Relaxed crystal structures

Li5AlF8 (P4332), relaxed in r2SCAN:
{"group": "P4_332", "cell": {"a": 8.098}, "sites": [["Al", "4b", 0.625, 0.625, 0.625], ["Li", "12d", 0.125, 0.3907, 0.8593], ["Li", "8c", 0.9996, 0.9996, 0.9996], ["F", "8c", 0.3796, 0.3796, 0.3796], ["F", "24e", 0.1227, 0.0985, 0.3785]]}

Li5ScF8 (P4332), relaxed in r2SCAN:
{"group": "P4_332", "cell": {"a": 8.319}, "sites": [["Sc", "4b", 0.625, 0.625, 0.625], ["Li", "12d", 0.125, 0.3975, 0.8525], ["Li", "8c", 0.9953, 0.9953, 0.9953], ["F", "8c", 0.3808, 0.3808, 0.3808], ["F", "24e", 0.1176, 0.117, 0.3805]]}

Li5AlH2F6 (P4332), relaxed in r2SCAN:
{"group": "P4_332", "cell": {"a": 8.098}, "sites": [["Al", "4b", 0.625, 0.625, 0.625], ["Li", "12d", 0.125, 0.3893, 0.8607], ["Li", "8c", -0.0016, -0.0016, -0.0016], ["H", "8c", 0.3806, 0.3806, 0.3806], ["F", "24e", 0.1225, 0.0984, 0.378]]}

Li2ZnF4 (Fd-3m), relaxed in PBEsol:
{"group": "Fd-3m", "origin": 2, "cell": {"a": 8.297}, "sites": [["Zn", "8a", 0.125, 0.125, 0.125], ["Li", "16d", 0.5, 0.5, 0.5], ["F", "32e", 0.2578, 0.2578, 0.2578]]}

Li5AlHF7 (P213), relaxed in r2SCAN:
{"group": "P2_13", "cell": {"a": 8.101}, "sites": [["Al", "4a", 0.6245, 0.6245, 0.6245], ["Li", "12b", 0.1255, 0.39, 0.86], ["Li", "4a", 0.9987, 0.9987, 0.9987], ["Li", "4a", 0.2505, 0.2505, 0.2505], ["H", "4a", 0.3794, 0.3794, 0.3794], ["F", "4a", 0.8693, 0.8693, 0.8693], ["F", "12b", 0.1217, 0.099, 0.3785], ["F", "12b", 0.1522, 0.1265, 0.8721]]}

Li20Al4H7F25 (R3), relaxed in r2SCAN:
{"group": "R3", "cell": {"a": 11.454, "c": 14.024}, "sites": [["Al", "3a", 0, 0, 0.625], ["Al", "9b", 0.7499, 0.0002, 0.1251], ["Li", "3a", 0, 0, 0.9989], ["Li", "9b", 0.168, 0.8356, 0.334], ["Li", "3a", 0, 0, 0.2516], ["Li", "9b", 0.9998, 0.4983, 0.2497], ["Li", "9b", 0.6669, 0.5979, 0.4585], ["Li", "9b", 0.926, 0.0878, 0.4488], ["Li", "9b", 0.74, 0.4951, 0.1349], ["Li", "9b", 0.6662, 0.8187, 0.9586], ["H", "3a", 0, 0, 0.3805], ["H", "9b", 0.9138, 0.3262, 0.207], ["H", "9b", 0.5868, 0.6741, 0.0438], ["F", "3a", 0, 0, 0.8696], ["F", "9b", 0.9229, 0.8216, 0.1997], ["F", "9b", 0.992, 0.5077, 0.3859], ["F", "9b", 0.6781, 0.0776, 0.1995], ["F", "9b", 0.407, 0.5934, 0.2153], ["F", "9b", 0.7683, 0.512, 0.3836], ["F", "9b", 0.8172, 0.1587, 0.5311], ["F", "9b", 0.8138, 0.4065, 0.0345], ["F", "9b", 0.6008, 0.9229, 0.0509]]}

Li5AlH2F6 (P4332), relaxed in PBE0:
{"group": "P4_332", "cell": {"a": 8.127}, "sites": [["Al", "4b", 0.625, 0.625, 0.625], ["Li", "12d", 0.125, 0.3901, 0.8599], ["Li", "8c", 0.9991, 0.9991, 0.9991], ["H", "8c", 0.3803, 0.3803, 0.3803], ["F", "24e", 0.1231, 0.0975, 0.3785]]}

Li20Al4H7F25 (Cm), relaxed in r2SCAN:
{"group": "Cm", "cell": {"a": 11.288, "b": 11.395, "c": 8.195, "beta": 90.05}, "sites": [["Li", "2a", 0, 0, 0], ["Li", "2a", 0.4992, 0, 0.9983], ["Li", "4b", 0.1236, 0.3751, 0.2497], ["Li", "4b", 0.1235, 0.3745, 0.7476], ["Li", "4b", 0.1255, 0.1231, 0.7476], ["Li", "4b", 0.1289, 0.125, 0.2475], ["Li", "4b", 0.2493, 0.2455, 0.4992], ["Li", "4b", 0.3725, 0.123, 0.7478], ["Li", "4b", 0.3732, 0.3723, 0.2492], ["Li", "4b", 0.374, 0.1226, 0.2508], ["Li", "4b", 0.3746, 0.3746, 0.7483], ["Al", "2a", 0.249, 0, 0.4983], ["Al", "2a", 0.7493, 0, 0.4988], ["Al", "4b", 0.4993, 0.2497, 0.9987], ["H", "2a", 0.0023, 0, 0.2329], ["H", "2a", 0.249, 0, 0.7157], ["H", "2a", 0.2498, 0, 0.2809], ["H", "4b", 0.1432, 0.1091, 0.4977], ["H", "4b", 0.3554, 0.1089, 0.499], ["F", "2a", 0.4985, 0, 0.7659], ["F", "2a", 0.4989, 0, 0.2315], ["F", "2a", 0.7491, 0, 0.2758], ["F", "2a", 0.749, 0, 0.7219], ["F", "2a", 0.9998, 0, 0.7668], ["F", "4b", 0.1093, 0.1372, 0.9984], ["F", "4b", 0.109, 0.3636, 0.9985], ["F", "4b", 0.1395, 0.3865, 0.4984], ["F", "4b", 0.2489, 0.2481, 0.7298], ["F", "4b", 0.25, 0.2484, 0.2677], ["F", "4b", 0.3585, 0.3862, 0.4994], ["F", "4b", 0.3895, 0.1364, 0.9987], ["F", "4b", 0.3897, 0.3631, 0.9993], ["F", "4b", 0.4989, 0.2499, 0.7755], ["F", "4b", 0.4997, 0.249, 0.2219]]}

Li5AlF8 (P63mc), relaxed in r2SCAN:
{"group": "P6_3mc", "cell": {"a": 5.623, "c": 9.487}, "sites": [["Al", "2b", "1/3", "2/3", 0.5], ["Li", "6c", 0.171, 0.829, 0.2346], ["Li", "2a", 0, 0, 0.5079], ["Li", "2b", "1/3", "2/3", 0.9403], ["F", "2a", 0, 0, 0.3218], ["F", "2b", "1/3", "2/3", 0.1319], ["F", "6c", 0.4819, 0.5181, 0.3812], ["F", "6c", 0.1761, 0.8239, 0.6019]]}

Li5AlF8 (Pmc21), relaxed in r2SCAN:
{"group": "Pmc2_1", "cell": {"a": 5.738, "b": 4.856, "c": 9.619}, "sites": [["Al", "2a", 0, 0.7769, 0.26], ["Li", "2a", 0, 0.1965, 0.0694], ["Li", "2b", 0.5, 0.7971, 0.713], ["Li", "2b", 0.5, 0.2679, 0.9027], ["Li", "4c", 0.7344, 0.7079, -0.0077], ["F", "2a", 0, 0.5606, 0.1039], ["F", "2a", 0, 1.0104, 0.4061], ["F", "4c", 0.7814, 0.9831, 0.1674], ["F", "4c", 0.7774, 0.573, 0.3398], ["F", "2b", 0.5, 0.8992, 0.901], ["F", "2b", 0.5, 0.5451, 0.5689]]}
